Relaxed structures from a DFT study of a vacancy of O next to a vacancy of O in SnO (P4/nmm)

They can include metastable forms, forms that only their symmetry keeps from distorting, and reference structures, such as a clean host or a free molecule. Many lattices were held, and may come from another functional. Learned potentials proposed many of the starting structures, and made any amorphous part.

A supercell with the defect (58 O and 60 Sn atoms), relaxed in r2SCAN:
118
Lattice="-3.8079 -7.6159 9.8774 7.6159 3.8079 9.8774 -7.6159 11.4238 0" pbc="T T T"
Sn -6.491 8.722 1.09
Sn -2.862 4.748 1.154
Sn -0.933 -0.97 3.775
Sn -4.759 2.85 3.788
Sn -0.939 2.836 3.78
Sn -4.775 6.652 3.788
Sn -0.971 6.673 3.791
Sn -4.755 10.477 3.823
O -2.859 -0.959 4.922
O -0.945 0.938 4.937
O -2.834 2.848 4.93
O -0.944 4.761 4.918
O -4.754 8.559 4.946
O -4.762 0.961 4.957
O 2.87 0.966 4.99
O 0.942 2.847 4.96
O -4.765 4.735 4.956
O -6.663 6.653 4.951
O -2.856 6.652 4.957
O -8.555 8.57 4.952
O -0.963 8.563 4.962
O -6.649 10.474 4.96
O -2.856 10.475 4.985
Sn -2.862 -2.851 6.088
Sn -2.848 0.941 6.091
Sn 0.941 0.946 6.12
Sn -6.688 4.735 6.107
Sn -2.853 4.744 6.093
Sn 0.945 4.764 6.092
Sn -6.657 8.557 6.105
Sn -2.861 8.552 6.122
Sn -2.827 12.393 6.101
Sn -0.945 -0.958 8.724
Sn -4.759 -0.927 8.73
Sn -4.793 2.833 8.723
Sn 2.838 2.849 8.713
Sn -0.955 2.855 8.72
Sn 2.864 6.64 8.707
Sn -8.589 6.651 8.726
Sn -4.763 6.656 8.716
Sn -0.955 6.672 8.73
Sn -4.744 10.483 8.732
Sn -0.917 10.497 8.748
Sn -0.952 14.275 8.7
Sn -8.739 2.695 8.784
O 4.769 2.856 9.816
O 2.887 8.551 9.829
O -2.883 -4.744 9.928
O -0.96 -2.857 9.893
O -4.781 -2.824 9.873
O 0.961 -0.957 9.879
O -6.695 -0.92 9.887
O -2.854 -0.941 9.877
O -0.943 0.947 9.872
O -4.767 0.951 9.94
O 2.858 0.962 9.884
O -6.712 2.81 9.868
O -2.855 2.844 9.869
O 0.947 2.861 9.883
O -4.779 4.731 9.86
O 6.7 4.724 9.867
O -8.613 4.752 9.87
O -0.958 4.764 9.877
O 2.858 4.75 9.879
O 4.787 6.633 9.882
O -6.671 6.656 9.857
O -2.865 6.656 9.886
O 0.962 6.665 9.861
O -4.751 8.571 9.867
O -0.945 8.572 9.898
O -2.837 10.496 9.895
O 0.997 10.475 9.88
O -0.905 12.416 9.886
Sn -2.854 -6.654 11.048
Sn 0.956 -2.866 11.025
Sn -2.862 -2.833 11.048
Sn -2.835 0.957 11.043
Sn 0.959 0.951 11.035
Sn 4.795 0.973 11.032
Sn -6.7 4.731 11.005
Sn -2.869 4.747 11.021
Sn 4.765 4.735 11.024
Sn 0.949 4.766 11.03
Sn -2.854 8.572 11.038
Sn 0.974 8.579 11.027
Sn -6.663 0.953 11.055
Sn -0.949 2.863 13.634
Sn -4.762 6.678 13.632
Sn -0.966 6.673 13.648
Sn -0.936 10.493 13.647
Sn -0.967 -4.779 13.675
Sn -0.95 -0.954 13.663
Sn 2.845 -0.937 13.662
Sn -4.798 2.836 13.653
Sn 2.843 2.869 13.665
O -0.957 -2.874 14.814
O 2.849 -2.846 14.797
O 0.938 -0.953 14.838
O -2.856 -0.932 14.817
O 4.759 -0.928 14.798
O -0.947 0.962 14.797
O 2.829 0.961 14.824
O -2.878 2.841 14.763
O 0.94 2.871 14.818
O -4.769 4.754 14.769
O -0.974 4.757 14.795
O -6.661 6.667 14.794
O -2.871 6.67 14.808
O 0.932 6.66 14.801
O -0.961 8.576 14.802
Sn -2.871 4.753 15.931
Sn 0.963 -2.866 15.965
Sn -2.847 0.971 15.957
Sn 0.935 0.974 15.974
Sn 0.926 4.777 15.981
Sn -2.849 8.577 15.966
Sn 2.866 -0.941 18.603
Sn -0.948 2.843 18.584
